Relaxed structures: Fm-3m BaO(100) on Cmce Ba2PdF6(100)

5 cells of BaO(100) on 2 of Ba2PdF6(100), with [031] along [01-1]; the film is strained by −0.4% and −0.4% in the plane and +0.5% along its normal. The learned potential PET-MAD placed the film on the substrate, for up to three pairs of terminations. DFT then relaxed up to 6 Å on each side of the interface, with the rest of the substrate held and the rest of the film rigid, and the same atoms of each slab alone.

The interface (59 Ba, 72 F, 35 O and 12 Pd atoms), relaxed in r2SCAN+rVV10:
178
Lattice="6.1398 6.141 0 -6.1398 6.141 0 0 0 57.6" pbc="T T F"
F -1.484 4.646 6.934
F -4.645 7.627 6.93
F 1.495 7.627 6.93
F -1.484 10.786 6.934
Ba 0.006 3.067 8.153
Ba -3.067 6.137 8.152
Ba 3.072 6.137 8.152
Ba 0.006 9.208 8.153
F -1 1 9.499
F -5.137 5.144 9.493
F 1.003 5.144 9.493
F -1 7.141 9.499
F -2.068 4.059 9.563
F -4.054 8.219 9.556
F 2.085 8.219 9.556
F -2.068 10.2 9.563
Pd -3.066 3.067 10.937
Pd -6.138 6.141 10.908
Pd 0.001 6.141 10.908
Pd -3.066 9.209 10.937
F 2.084 2.089 12.322
F -2.084 4.052 12.322
F -5.154 5.159 12.322
F 0.986 5.159 12.322
F -0.986 7.123 12.322
F 5.154 7.123 12.322
F 2.084 8.23 12.322
F -2.084 10.193 12.322
Ba 0 3.071 13.652
Ba -3.07 6.141 13.652
Ba 3.07 6.141 13.652
Ba 0 9.211 13.652
F -1.535 1.568 15.181
F -1.535 4.639 15.181
F 1.535 4.573 15.181
F 4.605 4.639 15.181
F -4.605 7.643 15.181
F 1.535 7.643 15.181
F -1.535 7.709 15.181
F 1.535 10.714 15.181
Ba 0 0 16.711
Ba -3.07 3.07 16.711
Ba 3.07 3.07 16.711
Ba 0 6.141 16.711
F 0.986 2.089 18.04
F -0.986 4.052 18.04
F -4.056 5.159 18.04
F 2.084 5.159 18.04
F -2.084 7.123 18.04
F 4.056 7.123 18.04
F 0.986 8.23 18.04
F -0.986 10.193 18.04
Pd 0 3.071 19.444
Pd -3.07 6.141 19.444
Pd 3.07 6.141 19.444
Pd 0 9.211 19.444
F 0.986 2.089 20.847
F -0.986 4.052 20.847
F -4.056 5.159 20.847
F 2.084 5.159 20.847
F -2.084 7.123 20.847
F 4.056 7.123 20.847
F 0.986 8.23 20.847
F -0.986 10.193 20.847
Ba 0 0 22.177
Ba -3.07 3.07 22.177
Ba 3.07 3.07 22.177
Ba 0 6.141 22.177
F -1.535 1.568 23.706
F -1.535 4.639 23.706
F 1.535 4.573 23.706
F 4.605 4.639 23.706
F -4.605 7.643 23.706
F 1.535 7.643 23.706
F -1.535 7.709 23.706
F 1.535 10.714 23.706
Ba 0 3.071 25.236
Ba -3.07 6.141 25.236
Ba 3.07 6.141 25.236
Ba 0 9.211 25.236
F -3.126 9.138 25.623
F 3.108 8.703 25.837
F -0.37 0.445 26.085
F -0.926 7.112 26.485
F 1.067 5.203 26.63
F 1.406 10.839 26.812
F -1.73 4.575 27.05
F 1.025 2.372 27.542
Pd 2.861 3.058 27.57
F -1.513 10.074 27.581
Pd -2.837 3.089 27.729
Pd -5.874 5.917 27.847
Pd 0.133 6.33 27.96
F 2.349 7.638 28.315
F -0.923 1.028 28.802
F -0.815 7.479 29.24
F 1.256 5.587 29.448
F 2.605 3.075 29.54
F -2.796 3.725 29.632
F 0.699 11.218 29.617
Ba -0.2 3.388 29.825
Ba 3.981 5.258 29.977
Ba 1.132 8.499 30.711
Ba -2.868 6.981 30.913
F 0.876 1.727 31.332
F -0.91 5.364 31.319
F 3.273 7.23 31.297
F -1.36 9.289 31.275
O -2.818 6.999 33.524
O 0.972 8.328 33.461
Ba -0.275 5.731 33.792
Ba 0.83 2.099 33.879
Ba 3.401 7.044 33.873
Ba -1.565 9.514 33.876
Ba -4 4.568 33.952
O 2.139 4.563 34.063
O -0.33 11.88 34.129
O -1.562 3.356 34.155
O -4.026 4.561 36.574
O -0.346 5.868 36.622
Ba -2.791 7.025 36.647
O -1.552 9.398 36.649
O 0.937 2.073 36.675
Ba -1.536 3.342 36.691
Ba 2.117 4.564 36.652
Ba 5.776 5.8 36.686
O 3.296 7.049 36.679
Ba 0.899 8.238 36.657
Ba 0.893 2.107 39.434
O -1.563 3.336 39.434
Ba -4.019 4.564 39.434
O 2.121 4.564 39.434
Ba -0.335 5.792 39.434
O -2.791 7.02 39.434
Ba 3.349 7.02 39.434
O 0.893 8.248 39.434
Ba -1.563 9.477 39.434
O -0.335 11.933 39.434
O 0.893 2.107 42.208
Ba -1.563 3.336 42.208
O -4.019 4.564 42.208
Ba 2.121 4.564 42.208
O -0.335 5.792 42.208
Ba -2.791 7.02 42.208
O 3.349 7.02 42.208
Ba 0.893 8.248 42.208
O -1.563 9.477 42.208
Ba -0.335 11.933 42.208
Ba 0.893 2.107 44.981
O -1.563 3.336 44.981
Ba -4.019 4.564 44.981
O 2.121 4.564 44.981
Ba -0.335 5.792 44.981
O -2.791 7.02 44.981
Ba 3.349 7.02 44.981
O 0.893 8.248 44.981
Ba -1.563 9.477 44.981
O -0.335 11.933 44.981
O 0.894 2.102 47.825
Ba -1.56 3.338 47.768
O -4.017 4.558 47.825
Ba 2.124 4.566 47.768
O -0.334 5.787 47.825
Ba -2.788 7.022 47.768
O 3.35 7.015 47.825
Ba 0.896 8.251 47.768
O -1.562 9.471 47.825
Ba -0.332 11.935 47.768
O -1.572 3.337 50.365
O 2.112 4.565 50.365
O -2.8 7.021 50.365
O 0.884 8.25 50.365
O -0.344 11.934 50.365
Ba 0.892 2.107 50.509
Ba -4.02 4.563 50.509
Ba -0.336 5.792 50.509
Ba 3.348 7.02 50.509
Ba -1.564 9.476 50.509

The strained slab of Fm-3m BaO(100) alone (35 Ba and 35 O atoms), relaxed in r2SCAN+rVV10:
70
Lattice="6.1398 6.141 0 -6.1398 6.141 0 0 0 30.24" pbc="T T F"
Ba 0.873 2.146 6.828
Ba -4.04 4.603 6.828
Ba -0.356 5.83 6.828
Ba 3.328 7.06 6.828
Ba -1.584 9.515 6.829
O -1.597 3.368 6.969
O 2.087 4.596 6.97
O 5.772 5.825 6.97
O -2.825 7.053 6.969
O 0.86 8.281 6.969
O 0.87 2.146 9.484
O -4.042 4.603 9.484
O -0.358 5.83 9.483
O 3.326 7.059 9.483
O -1.586 9.515 9.483
Ba -1.585 3.373 9.566
Ba 2.099 4.602 9.566
Ba 5.784 5.831 9.566
Ba -2.812 7.058 9.566
Ba 0.871 8.287 9.566
Ba 0.872 2.146 12.351
O -1.584 3.374 12.351
Ba -4.04 4.602 12.351
O 2.1 4.602 12.351
Ba -0.356 5.83 12.351
O 5.784 5.83 12.351
O -2.812 7.059 12.351
Ba 3.328 7.059 12.351
O 0.872 8.287 12.351
Ba -1.584 9.515 12.351
O 0.872 2.146 15.124
Ba -1.584 3.374 15.124
O -4.04 4.602 15.124
Ba 2.1 4.602 15.124
O -0.356 5.83 15.124
Ba 5.784 5.83 15.124
Ba -2.812 7.059 15.124
O 3.328 7.059 15.124
Ba 0.872 8.287 15.124
O -1.584 9.515 15.124
Ba 0.872 2.146 17.897
O -1.584 3.374 17.897
Ba -4.04 4.602 17.897
O 2.1 4.602 17.897
Ba -0.356 5.83 17.897
O 5.784 5.83 17.897
O -2.812 7.059 17.897
Ba 3.328 7.059 17.897
O 0.872 8.287 17.897
Ba -1.584 9.515 17.897
O 0.874 2.14 20.742
Ba -1.58 3.376 20.684
O -4.038 4.597 20.742
Ba 2.104 4.604 20.684
O -0.354 5.825 20.742
Ba 5.788 5.832 20.684
Ba -2.808 7.061 20.684
O 3.33 7.053 20.742
Ba 0.876 8.289 20.684
O -1.582 9.509 20.742
O -1.593 3.375 23.281
O 2.091 4.603 23.281
O 5.775 5.832 23.281
O -2.821 7.06 23.281
O 0.863 8.288 23.281
Ba 0.872 2.145 23.425
Ba -4.04 4.602 23.425
Ba -0.356 5.83 23.425
Ba 3.328 7.058 23.425
Ba -1.584 9.514 23.425
